Relaxed surfaces of TeRh7Zn6Pd (P4mm)

Miller indices refer to the conventional cell with roughly a = 4.2 Å, c = 24.1 Å. A slab's termination, or an adsorbate's site, needn't be the most stable one. Unless it was free, the lattice is the bulk crystal's, which may come from another functional.

A (001) slab with CO added as an adsorbate (COPd4Rh28Te4Zn24), relaxed in RPBE with the first 48 atoms held:
62
Lattice="4.3137 4.3137 0 -4.3137 4.3137 0 0 0 37.2296" pbc="T T F"
Te 0 0 5.862
Te 0 4.314 5.862
Rh 0 2.157 7.376
Rh -2.157 4.314 7.376
Rh 2.157 4.314 7.376
Rh 0 6.471 7.376
Zn -2.157 2.157 8.907
Zn 2.157 2.157 8.907
Zn 0 0 9.039
Zn 0 4.314 9.039
Rh 0 2.157 10.462
Rh -2.157 4.314 10.462
Rh 2.157 4.314 10.462
Rh 0 6.471 10.462
Zn 0 0 11.989
Zn -2.157 2.157 11.989
Zn 2.157 2.157 11.989
Zn 0 4.314 11.989
Rh 0 2.157 13.513
Rh -2.157 4.314 13.513
Rh 2.157 4.314 13.513
Rh 0 6.471 13.513
Zn 0 0 14.945
Zn 0 4.314 14.945
Zn -2.157 2.157 15.062
Zn 2.157 2.157 15.062
Rh 0 2.157 16.577
Rh -2.157 4.314 16.577
Rh 2.157 4.314 16.577
Rh 0 6.471 16.577
Te 0 0 18.093
Te 0 4.314 18.093
Rh 0 2.157 19.605
Rh -2.157 4.314 19.605
Rh 2.157 4.314 19.605
Rh 0 6.471 19.605
Zn -2.157 2.157 21.122
Zn 2.157 2.157 21.122
Zn 0 0 21.236
Zn 0 4.314 21.236
Rh 0 2.157 22.667
Rh -2.157 4.314 22.667
Rh 2.157 4.314 22.667
Rh 0 6.471 22.667
Zn 0 0 24.19
Zn -2.157 2.157 24.182
Zn 2.157 2.157 24.182
Zn 0 4.314 24.19
Rh 0 2.156 25.74
Rh -2.157 4.313 25.692
Rh 2.157 4.313 25.692
Rh 0 6.47 25.695
Zn 0 0.002 27.199
Zn -2.155 2.156 27.198
Zn 2.155 2.156 27.198
Zn 0 4.311 27.199
Pd -2.157 4.313 28.671
Pd 2.156 4.313 28.671
Pd 0 6.47 28.664
Pd 0 2.156 28.789
C 0 2.164 30.705
O 0 2.173 31.86

A (001) slab with CO added as an adsorbate (COPd4Rh28Te4Zn24), relaxed in RPBE with the first 48 atoms held:
62
Lattice="4.3137 4.3137 0 -4.3137 4.3137 0 0 0 37.2296" pbc="T T F"
Te 0 0 5.862
Te 0 4.314 5.862
Rh 0 2.157 7.376
Rh -2.157 4.314 7.376
Rh 2.157 4.314 7.376
Rh 0 6.471 7.376
Zn -2.157 2.157 8.907
Zn 2.157 2.157 8.907
Zn 0 0 9.039
Zn 0 4.314 9.039
Rh 0 2.157 10.462
Rh -2.157 4.314 10.462
Rh 2.157 4.314 10.462
Rh 0 6.471 10.462
Zn 0 0 11.989
Zn -2.157 2.157 11.989
Zn 2.157 2.157 11.989
Zn 0 4.314 11.989
Rh 0 2.157 13.513
Rh -2.157 4.314 13.513
Rh 2.157 4.314 13.513
Rh 0 6.471 13.513
Zn 0 0 14.945
Zn 0 4.314 14.945
Zn -2.157 2.157 15.062
Zn 2.157 2.157 15.062
Rh 0 2.157 16.577
Rh -2.157 4.314 16.577
Rh 2.157 4.314 16.577
Rh 0 6.471 16.577
Te 0 0 18.093
Te 0 4.314 18.093
Rh 0 2.157 19.605
Rh -2.157 4.314 19.605
Rh 2.157 4.314 19.605
Rh 0 6.471 19.605
Zn -2.157 2.157 21.122
Zn 2.157 2.157 21.122
Zn 0 0 21.236
Zn 0 4.314 21.236
Rh 0 2.157 22.667
Rh -2.157 4.314 22.667
Rh 2.157 4.314 22.667
Rh 0 6.471 22.667
Zn 0 0 24.19
Zn -2.157 2.157 24.182
Zn 2.157 2.157 24.182
Zn 0 4.314 24.19
Rh 0.004 2.154 25.703
Rh -2.16 4.318 25.703
Rh 2.174 4.296 25.708
Rh -0.018 6.487 25.708
Zn 0.031 0.031 27.248
Zn 2.125 2.125 27.249
Zn 0.004 4.318 27.171
Zn 2.152 6.466 27.168
Pd 2.156 4.314 28.67
Pd 0 6.47 28.67
Pd -0.089 2.242 28.818
Pd -2.072 4.225 28.818
C -1.09 3.225 30.335
O -1.095 3.217 31.505
